Relaxed crystal structures

Ru4C (Cmmm), relaxed in r2SCAN:
{"group": "Cmmm", "cell": {"a": 5.652, "b": 7.801, "c": 2.762}, "sites": [["Ru", "4g", 0.2269, 0, 0], ["Ru", "4j", 0, 0.242, 0.5], ["C", "2c", 0.5, 0, 0.5]]}

Ru4C (P63/mmc), relaxed in r2SCAN:
{"group": "P6_3/mmc", "cell": {"a": 2.758, "c": 18.253}, "sites": [["Ru", "4f", "1/3", "2/3", 0.1757], ["Ru", "4f", "2/3", "1/3", 0.0578], ["C", "2d", "2/3", "1/3", 0.25]]}

Ru4C (P-3m1), relaxed in r2SCAN:
{"group": "P-3m1", "cell": {"a": 2.673, "c": 38.864}, "sites": [["C", "2c", 0, 0, 0.0213], ["C", "2d", "1/3", "2/3", 0.0325], ["Ru", "2d", "1/3", "2/3", 0.0875], ["Ru", "2d", "2/3", "1/3", 0.1412], ["Ru", "2d", "1/3", "2/3", 0.1958], ["Ru", "2d", "2/3", "1/3", 0.2518], ["Ru", "2d", "1/3", "2/3", 0.3068], ["Ru", "2d", "2/3", "1/3", 0.3619], ["Ru", "2d", "1/3", "2/3", 0.4172], ["Ru", "2d", "2/3", "1/3", 0.4724]]}

Ru4C (P-3m1), relaxed in r2SCAN:
{"group": "P-3m1", "cell": {"a": 2.698, "c": 38.281}, "sites": [["C", "2d", "1/3", "2/3", 0.007], ["C", "2d", "1/3", "2/3", 0.046], ["Ru", "2d", "2/3", "1/3", 0.0793], ["Ru", "2d", "1/3", "2/3", 0.1379], ["Ru", "2d", "2/3", "1/3", 0.1938], ["Ru", "2d", "1/3", "2/3", 0.249], ["Ru", "2d", "2/3", "1/3", 0.3049], ["Ru", "2d", "1/3", "2/3", 0.3608], ["Ru", "2d", "2/3", "1/3", 0.4164], ["Ru", "2d", "1/3", "2/3", 0.4721]]}

Ru4C (P-3m1), relaxed in r2SCAN:
{"group": "P-3m1", "cell": {"a": 2.682, "c": 153.472}, "sites": [["C", "2d", "1/3", "2/3", 0.0017], ["C", "2d", "1/3", "2/3", 0.0117], ["C", "2c", 0, 0, 0.015], ["C", "2c", 0, 0, 0.025], ["C", "2d", "2/3", "1/3", 0.0283], ["C", "2d", "2/3", "1/3", 0.0383], ["C", "2d", "1/3", "2/3", 0.0417], ["C", "2d", "1/3", "2/3", 0.0514], ["Ru", "2d", "2/3", "1/3", 0.0598], ["Ru", "2d", "1/3", "2/3", 0.0744], ["Ru", "2d", "2/3", "1/3", 0.0885], ["Ru", "2d", "1/3", "2/3", 0.1022], ["Ru", "2d", "2/3", "1/3", 0.1163], ["Ru", "2d", "1/3", "2/3", 0.1303], ["Ru", "2d", "2/3", "1/3", 0.1442], ["Ru", "2d", "1/3", "2/3", 0.1581], ["Ru", "2d", "2/3", "1/3", 0.1721], ["Ru", "2d", "1/3", "2/3", 0.1861], ["Ru", "2d", "2/3", "1/3", 0.2], ["Ru", "2d", "1/3", "2/3", 0.2139], ["Ru", "2d", "2/3", "1/3", 0.2279], ["Ru", "2d", "1/3", "2/3", 0.2419], ["Ru", "2d", "2/3", "1/3", 0.2558], ["Ru", "2d", "1/3", "2/3", 0.2698], ["Ru", "2d", "2/3", "1/3", 0.2837], ["Ru", "2d", "1/3", "2/3", 0.2977], ["Ru", "2d", "2/3", "1/3", 0.3116], ["Ru", "2d", "1/3", "2/3", 0.3256], ["Ru", "2d", "2/3", "1/3", 0.3395], ["Ru", "2d", "1/3", "2/3", 0.3535], ["Ru", "2d", "2/3", "1/3", 0.3674], ["Ru", "2d", "1/3", "2/3", 0.3814], ["Ru", "2d", "2/3", "1/3", 0.3954], ["Ru", "2d", "1/3", "2/3", 0.4093], ["Ru", "2d", "2/3", "1/3", 0.4233], ["Ru", "2d", "1/3", "2/3", 0.4372], ["Ru", "2d", "2/3", "1/3", 0.4512], ["Ru", "2d", "1/3", "2/3", 0.4651], ["Ru", "2d", "2/3", "1/3", 0.4791], ["Ru", "2d", "1/3", "2/3", 0.493]]}

Ru4C (P2/m), relaxed in r2SCAN:
{"group": "P2/m", "cell": {"a": 4.27, "b": 2.652, "c": 88.579, "beta": 90.11}, "sites": [["C", "2m", -0.0035, 0, 0.02], ["C", "2m", 0.662, 0, 0.02], ["C", "2n", 0.162, 0.5, 0.02], ["C", "2n", 0.4965, 0.5, 0.02], ["C", "2m", 0.0618, 0, 0.0601], ["C", "2m", 0.4023, 0, 0.0601], ["C", "2n", 0.5672, 0.5, 0.0594], ["C", "2n", 0.8969, 0.5, 0.0594], ["Ru", "2m", 0.233, 0, 0.0838], ["Ru", "2n", 0.7333, 0.5, 0.0933], ["Ru", "2n", 0.234, 0.5, 0.1098], ["Ru", "2m", 0.7344, 0, 0.1188], ["Ru", "2m", 0.2351, 0, 0.1367], ["Ru", "2n", 0.7355, 0.5, 0.1457], ["Ru", "2n", 0.2362, 0.5, 0.1632], ["Ru", "2m", 0.7366, 0, 0.1722], ["Ru", "2m", 0.2373, 0, 0.1898], ["Ru", "2n", 0.7377, 0.5, 0.1988], ["Ru", "2n", 0.2384, 0.5, 0.2164], ["Ru", "2m", 0.7388, 0, 0.2254], ["Ru", "2m", 0.2395, 0, 0.243], ["Ru", "2n", 0.7399, 0.5, 0.2519], ["Ru", "2n", 0.2406, 0.5, 0.2695], ["Ru", "2m", 0.741, 0, 0.2785], ["Ru", "2m", 0.2417, 0, 0.2961], ["Ru", "2n", 0.742, 0.5, 0.3051], ["Ru", "2n", 0.2428, 0.5, 0.3227], ["Ru", "2m", 0.7431, 0, 0.3317], ["Ru", "2m", 0.2439, 0, 0.3493], ["Ru", "2n", 0.7442, 0.5, 0.3583], ["Ru", "2n", 0.245, 0.5, 0.3759], ["Ru", "2m", 0.7453, 0, 0.3849], ["Ru", "2m", 0.246, 0, 0.4025], ["Ru", "2n", 0.7464, 0.5, 0.4115], ["Ru", "2n", 0.2471, 0.5, 0.4291], ["Ru", "2m", 0.7475, 0, 0.438], ["Ru", "2m", 0.2482, 0, 0.4556], ["Ru", "2n", 0.7486, 0.5, 0.4646], ["Ru", "2n", 0.2493, 0.5, 0.4822], ["Ru", "2m", 0.7496, 0, 0.4912]]}

Ru4C (R-3m), no spin, relaxed in r2SCAN:
{"group": "R-3m", "cell": {"a": 2.7, "c": 114.629}, "sites": [["C", "6c", 0, 0, 0.669], ["C", "6c", 0, 0, 0.6818], ["Ru", "6c", 0, 0, 0.0263], ["Ru", "6c", 0, 0, 0.7125], ["Ru", "6c", 0, 0, 0.0645], ["Ru", "6c", 0, 0, 0.7495], ["Ru", "6c", 0, 0, 0.1016], ["Ru", "6c", 0, 0, 0.7869], ["Ru", "6c", 0, 0, 0.1388], ["Ru", "6c", 0, 0, 0.824]]}

Ru4C (R-3m), relaxed in r2SCAN:
{"group": "R-3m", "cell": {"a": 2.785, "c": 26.955}, "sites": [["C", "3a", 0, 0, 0], ["Ru", "6c", 0, 0, 0.7152], ["Ru", "6c", 0, 0, 0.1277]]}

Ru4C (R-3m), relaxed in r2SCAN:
{"group": "R-3m", "cell": {"a": 2.688, "c": 229.82}, "sites": [["Ru", "6c", 0, 0, 0.0318], ["Ru", "6c", 0, 0, 0.0503], ["Ru", "6c", 0, 0, 0.069], ["Ru", "6c", 0, 0, 0.0876], ["Ru", "6c", 0, 0, 0.1062], ["Ru", "6c", 0, 0, 0.1248], ["Ru", "6c", 0, 0, 0.1434], ["Ru", "6c", 0, 0, 0.162], ["Ru", "6c", 0, 0, 0.1806], ["Ru", "6c", 0, 0, 0.1992], ["Ru", "6c", 0, 0, 0.2178], ["Ru", "6c", 0, 0, 0.2364], ["Ru", "6c", 0, 0, 0.255], ["Ru", "6c", 0, 0, 0.2737], ["Ru", "6c", 0, 0, 0.2922], ["Ru", "6c", 0, 0, 0.3113], ["C", "6c", 0, 0, 0.01], ["C", "6c", 0, 0, 0.0165], ["C", "6c", 0, 0, 0.3344], ["C", "6c", 0, 0, 0.3411]]}
